Relaxed structures from a DFT study of Al at the coincidence interface of Mo(110) with O-terminated α-quartz SiO2(0001)

They can include metastable forms and reference structures, such as a clean host or a free molecule. Learned potentials proposed many of the starting structures, and made any amorphous part.

A slab (AlMo100O72Si30, net moment 3.5 μB), relaxed in r2SCAN with the first 35 atoms held:
203
Lattice="-5.4572 7.7176 0 -11.8239 -5.1451 0 0 0 35.64" pbc="T T F"
Si -12.531 -2.792 15.338
Si -7.523 -2.19 15.453
Si -14.877 1.474 15.468
Si -10.098 1.715 15.466
Si -5.642 1.717 15.479
Si -8.305 5.784 15.452
O -11.284 -2.181 16.149
O -13.486 1.748 16.289
O -7.02 1.66 16.337
O -9.639 5.588 16.342
O -8.462 -3.113 16.423
O -1.855 1.932 16.425
O -6.837 -1.115 16.478
O -10.925 0.724 16.47
O -9.459 2.805 16.505
O -16.039 1.476 16.639
O -4.506 1.902 16.625
O -7.241 6.363 16.605
Mo -7.851 2.904 17.947
Mo -13.236 3.101 17.922
Mo -7.103 0.399 17.982
Mo -1.542 0.508 18.017
Mo -12.432 0.595 17.952
Mo -11.426 -2.147 18.101
Mo -5.852 -2.061 18.081
Mo -5.995 5.548 18.121
Mo -8.857 -2.112 18.238
Mo -9.684 0.322 18.194
Mo -16.141 3.01 18.227
Mo -5.123 3.145 18.238
Mo -2.332 3.076 18.17
Mo -10.656 3.222 18.189
Mo -8.697 5.745 18.187
Mo -15.092 0.411 18.263
Mo -4.177 0.569 18.258
O -3.882 0.287 6.491
O -6.86 4.26 6.543
O -13.826 -0.55 6.609
O -9.392 -0.782 6.69
O -11.232 -4.002 6.813
O -12.016 2.922 6.923
O -3.334 3.765 7.004
O -8.005 1.275 7.315
O -9.921 -3.286 7.417
O -9.957 5.661 7.541
O -5.909 -2.203 7.772
Si -3.973 -0.498 7.883
Si -8.971 0.088 7.991
O -8.261 2.532 7.991
Si -6.904 3.516 7.964
Si -13.982 -1.159 8.093
Si -11.823 3.933 8.133
Si -10.669 -4.452 8.261
O -5.565 2.692 8.345
O -15.461 1.845 8.549
O -13.083 -2.358 8.65
O -2.562 -0.824 8.642
O -10.205 0.738 8.816
O -4.869 0.252 9.015
O -13.183 4.335 8.969
O -8.111 -0.749 9.072
O -10.795 3.3 9.224
O -7.203 4.451 9.262
O -14.233 -0.261 9.405
O -11.475 -4.1 9.622
Si -5.307 1.691 9.577
Si -7.911 5.781 9.809
Si -7.825 -2.08 9.921
Si -15.125 0.991 9.876
Si -10.45 1.889 9.912
Si -12.44 -2.867 10.034
O -9.356 5.406 10.409
O -6.641 1.543 10.454
O -4.193 2.335 10.565
O -4.632 5.591 10.606
O -6.486 -1.937 10.8
O -11.576 -1.734 10.808
O -11.697 1.451 10.847
O -14.293 1.871 10.945
O -9.184 2.038 10.906
O -9.026 -2.301 10.969
O -1.723 1.794 11.101
O -7.073 6.387 11.056
Si -5.056 -2.096 11.48
Si -7.754 1.779 11.565
Si -3.105 2.329 11.738
Si -5.654 6.102 11.741
Si -10.323 -1.904 11.81
Si -12.938 1.744 11.807
O -4.791 -0.74 12.314
O -16.899 2.285 12.415
O -2.978 3.819 12.37
O -7.729 0.449 12.498
O -7.441 3.041 12.53
O -10.474 4.39 12.547
O -12.763 3.137 12.631
O -10.126 -0.535 12.661
O -10.541 -3.061 12.905
O -13.062 0.551 12.897
O -3.478 1.39 12.997
O -5.821 5.047 12.954
Si -13.953 -0.615 13.542
Si -8.8 -0.183 13.512
Si -4.158 0.046 13.539
Si -11.52 3.65 13.52
Si -10.945 -4.451 13.559
Si -6.673 3.887 13.648
O -8.305 -1.534 14.227
O -13.036 -1.719 14.263
O -3.034 -0.808 14.324
O -10.913 2.357 14.258
O -15.162 2.643 14.402
O -5.639 2.991 14.503
O -12.146 -4.182 14.612
O -5.335 0.403 14.608
O -14.885 0.047 14.709
O -8.981 0.842 14.735
O -7.734 4.464 14.744
O -11.862 4.625 14.754
Mo -11.516 1.794 20.227
Mo -8.724 1.765 20.246
Mo -12.398 -3.367 20.341
Mo -9.658 -3.391 20.313
Mo -13.25 -0.811 20.316
Mo -10.593 -0.781 20.329
Mo -7.819 -0.831 20.33
Mo -5.131 -0.787 20.291
Mo -14.176 1.762 20.281
Mo -6.05 1.794 20.289
Mo -3.265 1.77 20.312
Mo -9.641 4.334 20.301
Mo -12.405 4.38 20.338
Mo -6.947 4.357 20.298
Mo -4.182 4.353 20.349
Mo -5.144 6.932 20.296
Mo -2.356 -0.796 20.371
Mo -8.761 -2.07 22.546
Mo -6.014 -2.1 22.529
Mo -15.113 0.492 22.548
Mo -12.374 0.498 22.543
Mo -9.669 0.497 22.516
Mo -6.93 0.481 22.538
Mo -5.113 3.048 22.548
Mo -13.289 3.057 22.533
Mo -10.55 3.058 22.523
Mo -7.842 3.055 22.535
Mo -8.757 5.641 22.546
Mo -11.473 -2.098 22.567
Mo -4.206 0.489 22.56
Mo -1.472 0.487 22.555
Mo -16.016 3.053 22.554
Mo -2.373 3.068 22.567
Mo -6.017 5.62 22.563
Mo -12.376 -3.375 24.794
Mo -9.655 -3.381 24.781
Mo -13.297 -0.799 24.772
Mo -10.568 -0.801 24.786
Mo -7.834 -0.799 24.757
Mo -5.104 -0.794 24.778
Mo -2.37 -0.795 24.789
Mo -14.206 1.772 24.779
Mo -11.478 1.765 24.762
Mo -8.749 1.775 24.754
Mo -6.019 1.78 24.762
Mo -3.289 1.778 24.773
Mo -12.381 4.349 24.753
Mo -9.661 4.346 24.758
Mo -6.924 4.349 24.77
Mo -4.199 4.345 24.779
Mo -5.112 6.928 24.791
Mo -11.477 -2.085 27.027
Mo -8.741 -2.097 27.009
Mo -6.015 -2.08 27.009
Mo -15.118 0.492 26.99
Mo -12.394 0.494 27.013
Mo -9.664 0.475 27.017
Mo -6.932 0.493 27.005
Mo -4.203 0.477 26.972
Mo -7.841 3.048 26.996
Mo -5.088 3.047 27.027
Mo -16.043 3.075 27.04
Mo -13.297 3.055 27.001
Mo -10.569 3.067 27.012
Mo -2.353 3.073 26.994
Mo -8.727 5.625 27.023
Mo -6.005 5.634 27.002
Mo -1.493 0.513 27.079
Mo -9.585 -3.345 29.099
Mo -2.368 -0.923 29.09
Mo -10.525 -0.766 29.085
Mo -7.795 -0.785 29.119
Mo -5.1 -0.759 29.127
Mo -13.349 -0.747 29.095
Mo -14.176 1.76 29.133
Mo -11.502 1.799 29.125
Mo -8.751 1.774 29.142
Mo -6.072 1.796 29.133
Mo -9.65 4.307 29.132
Mo -6.947 4.299 29.145
Mo -12.396 4.384 29.137
Mo -4.248 4.378 29.121
Mo -5.088 6.842 29.111
Al -3.289 1.759 29.21

A slab (AlMo100O72Si30, net moment 3.5 μB), relaxed in r2SCAN with the first 35 atoms held:
203
Lattice="-5.4572 7.7176 0 -11.8239 -5.1451 0 0 0 35.64" pbc="T T F"
Si -12.531 -2.792 15.338
Si -7.523 -2.19 15.453
Si -14.877 1.474 15.468
Si -10.098 1.715 15.466
Si -5.642 1.717 15.479
Si -8.305 5.784 15.452
O -11.284 -2.181 16.149
O -13.486 1.748 16.289
O -7.02 1.66 16.337
O -9.639 5.588 16.342
O -8.462 -3.113 16.423
O -1.855 1.932 16.425
O -6.837 -1.115 16.478
O -10.925 0.724 16.47
O -9.459 2.805 16.505
O -16.039 1.476 16.639
O -4.506 1.902 16.625
O -7.241 6.363 16.605
Mo -7.851 2.904 17.947
Mo -13.236 3.101 17.922
Mo -7.103 0.399 17.982
Mo -1.542 0.508 18.017
Mo -12.432 0.595 17.952
Mo -11.426 -2.147 18.101
Mo -5.852 -2.061 18.081
Mo -5.995 5.548 18.121
Mo -8.857 -2.112 18.238
Mo -9.684 0.322 18.194
Mo -16.141 3.01 18.227
Mo -5.123 3.145 18.238
Mo -2.332 3.076 18.17
Mo -10.656 3.222 18.189
Mo -8.697 5.745 18.187
Mo -15.092 0.411 18.263
Mo -4.177 0.569 18.258
O -3.882 0.287 6.491
O -6.86 4.261 6.543
O -13.825 -0.55 6.609
O -9.391 -0.781 6.689
O -11.235 -4.004 6.814
O -12.015 2.924 6.92
O -3.334 3.766 7.004
O -8.001 1.274 7.317
O -9.925 -3.285 7.417
O -9.957 5.661 7.541
O -5.909 -2.202 7.772
Si -3.973 -0.497 7.882
Si -8.97 0.088 7.991
O -8.26 2.531 7.99
Si -6.903 3.517 7.964
Si -13.982 -1.158 8.094
Si -11.822 3.933 8.132
Si -10.67 -4.452 8.262
O -5.564 2.693 8.345
O -15.46 1.846 8.549
O -2.562 -0.824 8.642
O -13.084 -2.358 8.65
O -10.204 0.739 8.815
O -4.87 0.253 9.014
O -13.182 4.333 8.968
O -8.112 -0.752 9.072
O -10.794 3.3 9.223
O -7.204 4.451 9.263
O -14.233 -0.261 9.405
O -11.476 -4.101 9.623
Si -5.307 1.691 9.577
Si -7.911 5.781 9.809
Si -7.826 -2.081 9.921
Si -15.126 0.991 9.876
Si -10.449 1.889 9.911
Si -12.44 -2.867 10.034
O -9.357 5.407 10.408
O -6.642 1.543 10.453
O -4.194 2.334 10.565
O -4.633 5.592 10.605
O -6.487 -1.938 10.801
O -11.576 -1.734 10.808
O -11.698 1.452 10.845
O -14.294 1.87 10.946
O -9.185 2.037 10.906
O -9.027 -2.303 10.969
O -1.723 1.794 11.102
O -7.074 6.387 11.056
Si -5.056 -2.097 11.48
Si -7.754 1.779 11.565
Si -3.106 2.329 11.739
Si -5.654 6.102 11.741
Si -10.323 -1.904 11.81
Si -12.939 1.744 11.807
O -4.792 -0.741 12.314
O -16.899 2.285 12.415
O -2.979 3.819 12.37
O -7.728 0.448 12.497
O -7.441 3.041 12.53
O -10.474 4.389 12.547
O -12.764 3.137 12.631
O -10.126 -0.535 12.66
O -10.542 -3.06 12.905
O -13.061 0.55 12.896
O -3.479 1.389 12.997
O -5.82 5.046 12.953
Si -13.953 -0.615 13.542
Si -8.799 -0.183 13.512
Si -4.159 0.046 13.539
Si -11.521 3.65 13.52
Si -10.945 -4.451 13.56
Si -6.673 3.887 13.647
O -8.306 -1.534 14.227
O -13.036 -1.719 14.263
O -3.034 -0.809 14.324
O -10.913 2.357 14.258
O -15.162 2.642 14.402
O -5.639 2.991 14.503
O -12.146 -4.183 14.613
O -5.335 0.403 14.608
O -14.884 0.048 14.709
O -8.981 0.843 14.734
O -7.734 4.464 14.743
O -11.862 4.626 14.754
Mo -11.516 1.798 20.224
Mo -8.726 1.764 20.245
Mo -12.398 -3.367 20.337
Mo -9.656 -3.392 20.313
Mo -13.25 -0.812 20.319
Mo -10.594 -0.781 20.333
Mo -7.818 -0.834 20.33
Mo -5.132 -0.786 20.292
Mo -14.176 1.759 20.28
Mo -6.051 1.794 20.289
Mo -3.265 1.768 20.312
Mo -9.641 4.335 20.302
Mo -12.406 4.378 20.338
Mo -6.947 4.356 20.297
Mo -4.183 4.353 20.349
Mo -5.143 6.933 20.296
Mo -2.354 -0.798 20.371
Mo -8.758 -2.068 22.546
Mo -6.012 -2.095 22.534
Mo -15.115 0.493 22.547
Mo -12.376 0.492 22.55
Mo -9.673 0.495 22.51
Mo -6.936 0.486 22.539
Mo -5.11 3.047 22.547
Mo -16.013 3.057 22.548
Mo -13.287 3.059 22.536
Mo -10.552 3.052 22.526
Mo -7.843 3.056 22.54
Mo -8.758 5.638 22.54
Mo -11.47 -2.104 22.566
Mo -4.206 0.488 22.553
Mo -1.471 0.484 22.558
Mo -2.372 3.066 22.561
Mo -6.016 5.618 22.568
Mo -6.933 4.352 24.748
Mo -12.376 -3.375 24.793
Mo -9.656 -3.385 24.786
Mo -13.296 -0.804 24.769
Mo -10.559 -0.799 24.791
Mo -7.843 -0.793 24.756
Mo -5.102 -0.8 24.775
Mo -2.378 -0.792 24.788
Mo -14.209 1.772 24.781
Mo -11.474 1.767 24.762
Mo -8.749 1.778 24.766
Mo -6.018 1.776 24.754
Mo -3.292 1.774 24.784
Mo -12.389 4.345 24.75
Mo -9.66 4.346 24.762
Mo -4.193 4.34 24.782
Mo -5.103 6.918 24.788
Mo -11.491 -2.081 27.034
Mo -8.741 -2.103 27.017
Mo -6.029 -2.077 26.996
Mo -15.105 0.474 26.994
Mo -12.388 0.494 27.005
Mo -9.659 0.487 27.023
Mo -6.918 0.482 27
Mo -4.2 0.5 26.993
Mo -1.467 0.498 27.038
Mo -13.295 3.047 27.004
Mo -7.84 3.039 26.975
Mo -2.35 3.046 27.025
Mo -10.58 3.082 27.008
Mo -5.134 3.078 27.011
Mo -8.719 5.624 27.039
Mo -6.009 5.631 26.99
Mo -16.05 3.07 27.051
Mo -9.61 -3.351 29.085
Mo -7.795 -0.774 29.128
Mo -5.161 -0.816 29.142
Mo -2.453 -0.783 29.074
Mo -13.297 -0.709 29.116
Mo -10.513 -0.726 29.087
Mo -14.158 1.75 29.133
Mo -5.943 1.727 29.125
Mo -11.478 1.815 29.124
Mo -8.707 1.842 29.127
Mo -3.33 1.763 29.105
Mo -4.165 4.31 29.107
Mo -12.421 4.358 29.148
Mo -9.707 4.355 29.116
Mo -5.156 6.751 29.088
Al -6.94 4.316 29.299

A slab (AlMo101O72Si30, net moment 0.7 μB), relaxed in r2SCAN with the first 35 atoms held:
204
Lattice="-5.4572 7.7176 0 -11.8239 -5.1451 0 0 0 35.64" pbc="T T F"
Si -12.531 -2.792 15.338
Si -7.523 -2.19 15.453
Si -14.877 1.474 15.468
Si -10.098 1.715 15.466
Si -5.642 1.717 15.479
Si -8.305 5.784 15.452
O -11.284 -2.181 16.149
O -13.486 1.748 16.289
O -7.02 1.66 16.337
O -9.639 5.588 16.342
O -8.462 -3.113 16.423
O -1.855 1.932 16.425
O -6.837 -1.115 16.478
O -10.925 0.724 16.47
O -9.459 2.805 16.505
O -16.039 1.476 16.639
O -4.506 1.902 16.625
O -7.241 6.363 16.605
Mo -7.851 2.904 17.947
Mo -13.236 3.101 17.922
Mo -7.103 0.399 17.982
Mo -1.542 0.508 18.017
Mo -12.432 0.595 17.952
Mo -11.426 -2.147 18.101
Mo -5.852 -2.061 18.081
Mo -5.995 5.548 18.121
Mo -8.857 -2.112 18.238
Mo -9.684 0.322 18.194
Mo -16.141 3.01 18.227
Mo -5.123 3.145 18.238
Mo -2.332 3.076 18.17
Mo -10.656 3.222 18.189
Mo -8.697 5.745 18.187
Mo -15.092 0.411 18.263
Mo -4.177 0.569 18.258
O -1.721 -0.019 6.305
O -13.418 -1.026 6.554
O -13.18 0.349 6.786
O -0.432 0.362 6.819
O -9.354 0.775 6.78
O -2.75 0.819 6.927
O -4.306 -1.376 7.108
O -10.807 3.425 7.078
Al -9.344 2.486 7.195
O -7.94 3.503 7.177
Si -3.736 -0.053 7.941
O -6.353 5.79 7.936
O -5.404 -1.728 8.025
Si -12.9 -0.826 8.153
Si -9.812 0.115 8.175
Si -6.976 4.296 8.188
Si -11.306 4.399 8.223
Si -5.508 7.161 8.167
O -11.289 -0.494 8.329
O -4.914 0.925 8.428
O -15.767 1.607 8.363
O -5.692 3.383 8.528
O -7.431 -3.082 8.552
O -12.985 -2.376 8.696
O -8.71 -0.805 8.936
O -9.801 1.613 8.955
O -2.91 -0.544 9.233
O -13.97 -0.146 9.205
O -12.092 -4.7 9.45
Si -5.413 2.089 9.429
O -7.874 4.527 9.53
Si -7.92 -2.011 9.679
Si -15.055 0.945 9.668
O -10.726 3.835 9.664
Si -12.531 -3.217 9.973
Si -8.132 5.943 10.25
O -6.761 1.673 10.255
Si -10.379 2.386 10.287
O -6.596 -1.584 10.541
O -4.278 2.467 10.496
O -14.228 1.984 10.615
O -4.424 5.526 10.658
O -8.883 -2.643 10.809
O -11.413 -2.321 10.752
O -11.649 1.626 10.913
O -1.852 1.715 11.101
O -9.437 5.781 11.125
O -6.909 6.298 11.215
O -9.162 2.342 11.317
Si -5.486 -2.097 11.599
Si -7.624 1.956 11.594
Si -10.134 -2.142 11.704
Si -13.073 1.648 11.692
Si -3.275 2.141 11.697
Si -5.429 6.114 11.791
O -9.853 -0.648 12.326
O -16.696 2.383 12.313
O -11.103 4.149 12.262
O -13.293 0.22 12.428
O -7.052 3.223 12.411
O -7.608 0.634 12.529
O -3.871 0.923 12.561
O -3.195 3.433 12.664
O -5.512 -1.136 12.882
O -13.093 2.766 12.87
O -10.302 -3.033 13.024
O -5.561 5.203 13.13
Si -8.716 -0.163 13.405
Si -14.033 -0.748 13.488
Si -11.803 3.469 13.547
Si -10.891 -4.407 13.568
Si -4.419 -0.193 13.556
Si -6.477 4.004 13.685
O -8.215 -1.48 14.188
O -10.949 2.313 14.249
O -12.981 -1.655 14.291
O -3.134 -0.889 14.257
O -12.189 -4.136 14.499
O -15.209 2.692 14.509
O -5.551 3.001 14.531
O -14.834 0.107 14.618
O -9.058 0.818 14.64
O -5.348 0.376 14.731
O -7.64 4.501 14.719
O -11.957 4.511 14.755
Mo -11.515 1.796 20.225
Mo -8.726 1.765 20.245
Mo -12.398 -3.367 20.339
Mo -9.655 -3.39 20.313
Mo -13.25 -0.811 20.317
Mo -10.596 -0.781 20.33
Mo -7.818 -0.83 20.332
Mo -5.132 -0.786 20.291
Mo -14.177 1.76 20.283
Mo -6.05 1.795 20.289
Mo -3.265 1.77 20.311
Mo -9.641 4.336 20.302
Mo -12.406 4.378 20.336
Mo -6.947 4.357 20.295
Mo -4.183 4.353 20.349
Mo -5.145 6.934 20.295
Mo -2.355 -0.796 20.371
Mo -8.76 -2.07 22.545
Mo -6.011 -2.094 22.534
Mo -15.112 0.493 22.544
Mo -12.376 0.493 22.548
Mo -9.671 0.498 22.514
Mo -6.934 0.483 22.536
Mo -5.111 3.048 22.549
Mo -13.287 3.061 22.535
Mo -10.553 3.055 22.523
Mo -7.842 3.055 22.535
Mo -8.756 5.637 22.541
Mo -11.47 -2.101 22.568
Mo -4.206 0.488 22.555
Mo -1.474 0.487 22.556
Mo -16.018 3.053 22.554
Mo -2.374 3.068 22.562
Mo -6.016 5.621 22.565
Mo -12.382 -3.369 24.795
Mo -9.651 -3.379 24.784
Mo -13.297 -0.801 24.773
Mo -10.563 -0.802 24.788
Mo -7.84 -0.796 24.756
Mo -5.106 -0.798 24.769
Mo -2.378 -0.791 24.793
Mo -14.205 1.772 24.778
Mo -11.473 1.769 24.76
Mo -8.748 1.774 24.757
Mo -6.02 1.78 24.761
Mo -3.289 1.774 24.785
Mo -12.387 4.343 24.75
Mo -9.657 4.345 24.762
Mo -4.194 4.344 24.787
Mo -6.932 4.354 24.761
Mo -5.104 6.924 24.781
Mo -11.485 -2.085 27.034
Mo -8.74 -2.1 27.013
Mo -6.022 -2.081 26.999
Mo -15.112 0.486 26.991
Mo -12.391 0.491 27.006
Mo -9.667 0.477 27.019
Mo -6.926 0.487 27.004
Mo -4.207 0.504 27.016
Mo -1.46 0.49 27.039
Mo -7.835 3.049 27.009
Mo -2.358 3.046 27.043
Mo -16.041 3.075 27.04
Mo -13.287 3.05 27
Mo -10.57 3.073 27.007
Mo -5.115 3.072 26.998
Mo -8.736 5.643 27.024
Mo -6.011 5.631 27.011
Mo -9.583 -3.339 29.094
Mo -10.545 -0.768 29.086
Mo -7.797 -0.765 29.13
Mo -5.153 -0.833 29.132
Mo -2.402 -0.821 29.086
Mo -13.318 -0.699 29.107
Mo -14.166 1.759 29.134
Mo -11.471 1.818 29.134
Mo -8.749 1.771 29.134
Mo -6.004 1.772 29.139
Mo -3.362 1.75 29.098
Mo -12.398 4.349 29.139
Mo -6.93 4.302 29.138
Mo -9.655 4.352 29.132
Mo -4.233 4.365 29.136
Mo -5.083 6.822 29.106

A slab (Mo101O72Si30, net moment 3.5 μB), relaxed in r2SCAN with the first 35 atoms held:
203
Lattice="-5.4572 7.7176 0 -11.8239 -5.1451 0 0 0 35.64" pbc="T T F"
Si -12.531 -2.792 15.338
Si -7.523 -2.19 15.453
Si -14.877 1.474 15.468
Si -10.098 1.715 15.466
Si -5.642 1.717 15.479
Si -8.305 5.784 15.452
O -11.284 -2.181 16.149
O -13.486 1.748 16.289
O -7.02 1.66 16.337
O -9.639 5.588 16.342
O -8.462 -3.113 16.423
O -1.855 1.932 16.425
O -6.837 -1.115 16.478
O -10.925 0.724 16.47
O -9.459 2.805 16.505
O -16.039 1.476 16.639
O -4.506 1.902 16.625
O -7.241 6.363 16.605
Mo -7.851 2.904 17.947
Mo -13.236 3.101 17.922
Mo -7.103 0.399 17.982
Mo -1.542 0.508 18.017
Mo -12.432 0.595 17.952
Mo -11.426 -2.147 18.101
Mo -5.852 -2.061 18.081
Mo -5.995 5.548 18.121
Mo -8.857 -2.112 18.238
Mo -9.684 0.322 18.194
Mo -16.141 3.01 18.227
Mo -5.123 3.145 18.238
Mo -2.332 3.076 18.17
Mo -10.656 3.222 18.189
Mo -8.697 5.745 18.187
Mo -15.092 0.411 18.263
Mo -4.177 0.569 18.258
O -1.621 -0.018 6.394
O -13.405 0.194 6.356
O -7.161 4.104 6.545
O -13.686 -1.086 6.706
O -9.329 -0.366 6.737
O -2.77 0.772 6.791
O -11.299 3.502 6.84
O -0.423 0.591 6.961
O -4.396 -1.379 7.124
Si -3.752 -0.039 7.865
O -5.509 -1.721 8.027
Si -6.692 4.513 8.031
Si -11.486 4.401 8.134
O -11.471 -0.783 8.238
Si -9.975 -0.161 8.22
O -6.025 5.98 8.168
Si -13.061 -0.997 8.265
Si -5.341 7.414 8.259
O -4.893 0.972 8.365
O -15.575 1.954 8.418
O -7.571 -3.033 8.635
O -5.62 3.431 8.553
O -10.149 1.355 8.714
O -13.326 -2.442 8.935
O -2.856 -0.462 9.143
O -13.932 0.033 9.148
O -7.913 4.598 9.114
O -8.885 -0.819 9.241
Si -5.344 2.108 9.411
O -10.804 3.712 9.465
O -11.979 -4.569 9.607
Si -14.989 1.121 9.68
Si -8.01 -2.051 9.827
Si -10.429 2.245 10.014
Si -8.135 5.912 10.025
Si -12.589 -3.184 10.155
O -6.634 1.657 10.285
O -4.17 2.439 10.466
O -6.655 -1.65 10.64
O -4.372 5.618 10.597
O -14.187 2.063 10.719
O -11.495 -2.167 10.803
O -11.617 1.626 10.938
O -9.457 5.716 10.878
O -8.955 -2.699 10.974
O -9.125 2.254 10.955
O -6.926 6.149 11.059
O -1.811 1.651 11.345
Si -7.666 1.912 11.496
Si -5.423 -2.115 11.559
Si -13.004 1.706 11.745
Si -5.467 6.075 11.706
Si -10.219 -2.116 11.787
Si -3.27 2.183 11.758
O -16.839 2.341 12.342
O -10.949 4.161 12.297
O -9.943 -0.64 12.433
O -7.238 3.179 12.416
O -13.238 0.304 12.532
O -7.68 0.611 12.473
O -3.189 3.55 12.612
O -3.919 1.069 12.707
O -5.381 -1.108 12.807
O -13.034 2.861 12.89
O -5.6 5.105 13.009
O -10.469 -3.041 13.072
Si -8.738 -0.162 13.418
Si -14.017 -0.711 13.504
Si -11.725 3.522 13.548
Si -10.971 -4.459 13.58
Si -4.401 -0.153 13.595
Si -6.542 3.959 13.625
O -8.213 -1.485 14.188
O -12.997 -1.688 14.274
O -3.112 -0.846 14.292
O -10.927 2.328 14.259
O -15.228 2.644 14.458
O -5.6 2.967 14.486
O -12.212 -4.193 14.588
O -14.83 0.074 14.678
O -9.036 0.815 14.673
O -7.643 4.512 14.709
O -5.381 0.338 14.771
O -11.908 4.55 14.773
Mo -11.515 1.796 20.226
Mo -8.726 1.765 20.245
Mo -12.398 -3.367 20.34
Mo -9.656 -3.39 20.313
Mo -13.249 -0.811 20.318
Mo -10.595 -0.781 20.331
Mo -7.818 -0.83 20.333
Mo -5.131 -0.786 20.291
Mo -14.177 1.759 20.282
Mo -6.05 1.795 20.289
Mo -3.265 1.77 20.311
Mo -9.641 4.336 20.303
Mo -12.406 4.379 20.337
Mo -6.947 4.357 20.296
Mo -4.183 4.353 20.349
Mo -5.144 6.934 20.295
Mo -2.355 -0.797 20.371
Mo -8.76 -2.07 22.546
Mo -6.011 -2.094 22.535
Mo -15.112 0.493 22.544
Mo -12.376 0.493 22.548
Mo -9.671 0.498 22.514
Mo -6.934 0.483 22.537
Mo -5.111 3.048 22.549
Mo -13.287 3.061 22.535
Mo -10.553 3.055 22.524
Mo -7.842 3.055 22.535
Mo -8.756 5.638 22.541
Mo -11.47 -2.101 22.568
Mo -4.206 0.489 22.555
Mo -1.474 0.487 22.556
Mo -16.018 3.053 22.554
Mo -2.374 3.068 22.562
Mo -6.017 5.62 22.565
Mo -12.382 -3.369 24.795
Mo -9.651 -3.38 24.785
Mo -13.297 -0.801 24.773
Mo -10.563 -0.802 24.788
Mo -7.84 -0.796 24.756
Mo -5.106 -0.798 24.77
Mo -2.378 -0.791 24.793
Mo -14.205 1.772 24.778
Mo -11.474 1.769 24.76
Mo -8.748 1.774 24.758
Mo -6.02 1.78 24.761
Mo -3.289 1.774 24.785
Mo -12.387 4.343 24.751
Mo -9.657 4.345 24.762
Mo -4.194 4.344 24.788
Mo -6.932 4.353 24.761
Mo -5.104 6.924 24.781
Mo -11.485 -2.086 27.034
Mo -8.74 -2.1 27.014
Mo -6.022 -2.081 27
Mo -15.112 0.486 26.991
Mo -12.391 0.491 27.007
Mo -9.667 0.477 27.02
Mo -6.926 0.487 27.004
Mo -4.207 0.503 27.016
Mo -1.46 0.49 27.039
Mo -7.835 3.049 27.009
Mo -2.358 3.046 27.044
Mo -16.042 3.075 27.041
Mo -13.287 3.05 27
Mo -10.57 3.073 27.007
Mo -5.115 3.072 26.998
Mo -8.736 5.643 27.024
Mo -6.011 5.631 27.011
Mo -9.583 -3.339 29.094
Mo -10.545 -0.768 29.086
Mo -7.797 -0.765 29.13
Mo -5.153 -0.833 29.133
Mo -2.402 -0.821 29.086
Mo -13.318 -0.7 29.107
Mo -14.166 1.759 29.134
Mo -11.471 1.818 29.134
Mo -8.749 1.771 29.134
Mo -6.004 1.772 29.139
Mo -3.362 1.75 29.099
Mo -12.399 4.349 29.139
Mo -6.93 4.302 29.138
Mo -9.655 4.352 29.133
Mo -4.233 4.365 29.136
Mo -5.083 6.822 29.106
